Relaxed point defects in AlSi2O6 (P-1)

Each is one defect in a periodic cell, named by the atoms that it adds and removes. Nearby atoms may have rearranged, and its site needn't be the most stable one. Unless it was free, the lattice is the bulk crystal's, which may come from another functional.

One O vacancy (Al8O47Si16, charge -1, atomic moments summing to 0.8 μB), loosely relaxed in r2SCAN+rVV10:
71
Lattice="-0.8657 -4.7554 9.1151 -10.4278 -0.0168 0.0526 -5.1949 -9.0594 0.014" pbc="T T T"
Al -1.257 -0.718 0.005
O -7.613 -4.895 0.688
O -5.003 -0.373 0.674
O -15.344 -9.524 1.004
O -12.777 -8.617 1.113
O -7.511 -8.557 1.122
O -9.623 -6.815 1.117
O -4.41 -6.779 1.115
O -10.218 -4.141 1.14
O -4.985 -4.111 1.128
O -7.023 -2.274 1.112
O -1.781 -2.207 1.076
Si -12.583 -8.456 2.723
Si -7.328 -8.419 2.735
Si -9.875 -6.903 2.73
Si -4.648 -6.868 2.724
Si -9.99 -3.932 2.75
Si -4.753 -3.901 2.727
Si -7.285 -2.367 2.721
Si -2.052 -2.314 2.67
O -3.521 -2.901 3.016
O -11.333 -7.49 3.071
O -6.118 -7.415 3.101
O -8.741 -2.965 3.058
O -12.334 -9.936 3.341
O -7.095 -9.902 3.342
O -8.713 -7.837 3.349
O -9.729 -5.413 3.346
O -4.469 -5.374 3.336
O -13.923 -7.839 3.385
O -11.353 -3.312 3.36
O -6.125 -3.305 3.353
O -10.377 -10.521 5.809
O -5.151 -10.514 5.808
O -12.018 -8.44 5.831
O -6.765 -8.41 5.817
O -7.766 -5.978 5.818
O -2.559 -5.976 5.782
O -9.391 -3.917 5.821
O -4.168 -3.89 5.826
O -12.981 -10.909 6.137
O -7.765 -10.855 6.09
O -10.363 -6.403 6.057
O -5.147 -6.344 6.1
Si -9.216 -11.456 6.44
Si -11.746 -9.917 6.434
Si -6.515 -9.894 6.412
Si -11.833 -6.946 6.44
Si -6.61 -6.921 6.437
Si -9.155 -5.399 6.429
Si -3.905 -5.368 6.444
Si -14.443 -11.504 6.493
O -11.514 -9.716 8.034
O -6.304 -9.697 8.026
O -6.869 -7.012 8.047
O -8.977 -5.263 8.043
O -14.706 -11.614 8.088
O -9.467 -11.545 8.052
O -12.06 -7.03 8.051
O -3.705 -5.204 8.052
O -1.144 -4.282 8.169
O -11.481 -13.455 8.484
O -8.901 -8.911 8.494
Al -9.797 -13.002 9.139
Al -4.904 -10.157 9.114
Al -10.141 -10.139 9.144
O -3.486 -9.249 9.059
Al -12.463 -8.412 9.149
Al -7.227 -8.442 9.136
Al -7.556 -5.576 9.14
Al -15.226 -13.098 9.161

One interstitial O atom (Al8O49Si16, charge -5, atomic moments summing to 0.8 μB), loosely relaxed in r2SCAN+rVV10:
73
Lattice="-0.8657 -4.7554 9.1151 -10.4278 -0.0168 0.0526 -5.1949 -9.0594 0.014" pbc="T T T"
Al -3.89 -5.287 0.022
Al -6.489 -0.71 0.046
O -10.114 -9.5 0.972
O -4.494 -6.805 1.026
O -12.778 -4.952 1.008
O -7.565 -4.935 0.972
O -4.951 -3.997 1.027
O -1.843 -2.179 1.036
O -15.218 -9.543 1.106
O -12.762 -8.512 1.075
O -7.469 -8.505 1.084
O -9.663 -6.763 1.064
O -10.165 -4.012 1.081
O -7.098 -2.21 1.065
O -14.926 -9.015 2.466
Si -4.688 -7.038 2.649
Si -4.781 -3.932 2.638
Si -2.103 -2.31 2.625
Si -12.685 -8.404 2.703
Si -7.372 -8.379 2.705
Si -9.936 -6.886 2.655
Si -9.988 -3.886 2.681
Si -7.304 -2.314 2.666
O -3.506 -2.996 3.037
O -11.305 -7.578 3.052
O -8.71 -2.994 3.092
O -6.223 -7.354 3.175
O -4.672 -5.422 3.193
O -12.424 -9.894 3.331
O -7.237 -9.887 3.301
O -8.744 -7.767 3.308
O -9.847 -5.384 3.29
O -11.32 -3.208 3.318
O -6.096 -3.208 3.28
O -13.719 -7.431 3.516
O -5.168 -10.599 5.817
O -7.747 -6.06 5.847
O -10.379 -10.604 5.868
O -6.685 -8.457 5.864
O -11.883 -8.448 5.909
O -2.531 -6.043 5.865
O -9.274 -3.933 5.853
O -4.096 -3.934 5.854
O -7.768 -10.865 6.043
O -12.978 -10.858 6.076
O -10.329 -6.376 6.073
O -5.123 -6.365 6.087
Si -14.395 -11.501 6.506
Si -9.18 -11.501 6.495
Si -6.506 -9.951 6.472
Si -11.719 -9.942 6.507
Si -11.764 -6.951 6.542
Si -6.564 -6.963 6.495
Si -9.098 -5.417 6.488
Si -3.882 -5.413 6.491
O -1.079 -4.378 8.017
O -14.595 -11.587 8.1
O -9.367 -11.584 8.094
O -11.543 -9.829 8.107
O -6.33 -9.828 8.068
O -11.962 -7.072 8.14
O -6.794 -7.057 8.087
O -8.911 -5.283 8.082
O -3.704 -5.262 8.09
O -8.928 -8.857 8.173
O -3.717 -8.85 8.159
O -6.295 -4.336 8.166
Al -15.248 -13.08 9.079
Al -9.958 -13.069 9.143
Al -9.959 -10.031 9.143
Al -7.39 -8.525 9.126
Al -2.08 -5.414 9.08
Al -12.612 -8.536 9.16

Si in place of one Al atom (Al7O48Si17, charge -2, atomic moments summing to 0.8 μB), loosely relaxed in r2SCAN+rVV10:
72
Lattice="-0.8657 -4.7554 9.1151 -10.4278 -0.0168 0.0526 -5.1949 -9.0594 0.014" pbc="T T T"
Al -9.287 -5.359 0.04
Al -3.841 -5.31 0.018
Al -1.099 -0.686 0.004
Al -11.773 -3.757 0.059
O -10.221 -9.406 0.711
O -7.601 -4.893 0.693
O -12.851 -8.562 1.045
O -4.495 -6.822 1.037
O -12.757 -4.982 1.019
O -15.232 -9.48 1.119
O -7.467 -8.528 1.109
O -9.615 -6.814 1.107
O -10.173 -4.082 1.107
O -4.9 -4.028 1.095
O -7.034 -2.276 1.098
O -1.811 -2.19 1.054
Si -12.633 -8.438 2.668
Si -7.331 -8.408 2.724
Si -9.903 -6.908 2.707
Si -4.686 -6.866 2.666
Si -9.978 -3.925 2.712
Si -4.701 -3.872 2.701
Si -7.28 -2.367 2.706
Si -2.026 -2.302 2.655
O -11.353 -7.519 3.026
O -6.147 -7.381 3.118
O -8.686 -3.035 3.089
O -3.482 -2.887 3.066
O -12.382 -9.916 3.286
O -7.089 -9.884 3.329
O -8.734 -7.843 3.327
O -9.775 -5.418 3.324
O -4.497 -5.371 3.269
O -6.074 -3.257 3.321
O -13.944 -7.797 3.351
O -11.303 -3.261 3.351
O -10.415 -10.556 5.844
O -2.565 -6.037 5.814
O -4.116 -3.893 5.833
O -5.166 -10.595 5.884
O -12.035 -8.488 5.873
O -6.691 -8.428 5.867
O -7.797 -6.022 5.877
O -9.4 -3.968 5.857
O -7.795 -10.797 6.091
O -10.376 -6.468 6.056
O -5.166 -6.285 6.113
O -12.994 -10.988 6.151
Si -9.213 -11.456 6.454
Si -11.791 -9.967 6.483
Si -6.502 -9.921 6.485
Si -11.842 -7.001 6.498
Si -6.592 -6.929 6.466
Si -9.202 -5.447 6.464
Si -3.879 -5.369 6.472
Si -14.45 -11.57 6.559
O -9.458 -11.547 8.062
O -11.574 -9.797 8.082
O -6.305 -9.761 8.09
O -11.988 -7.054 8.11
O -6.859 -7.012 8.071
O -9.052 -5.291 8.093
O -3.661 -5.199 8.072
O -1.066 -4.215 8.057
O -14.631 -11.711 8.182
O -3.716 -8.886 8.156
O -11.483 -13.457 8.478
O -8.874 -8.935 8.485
Al -9.772 -13.009 9.138
Al -7.193 -8.469 9.138
Al -7.575 -5.573 9.14
Si -15.396 -13.139 9.173
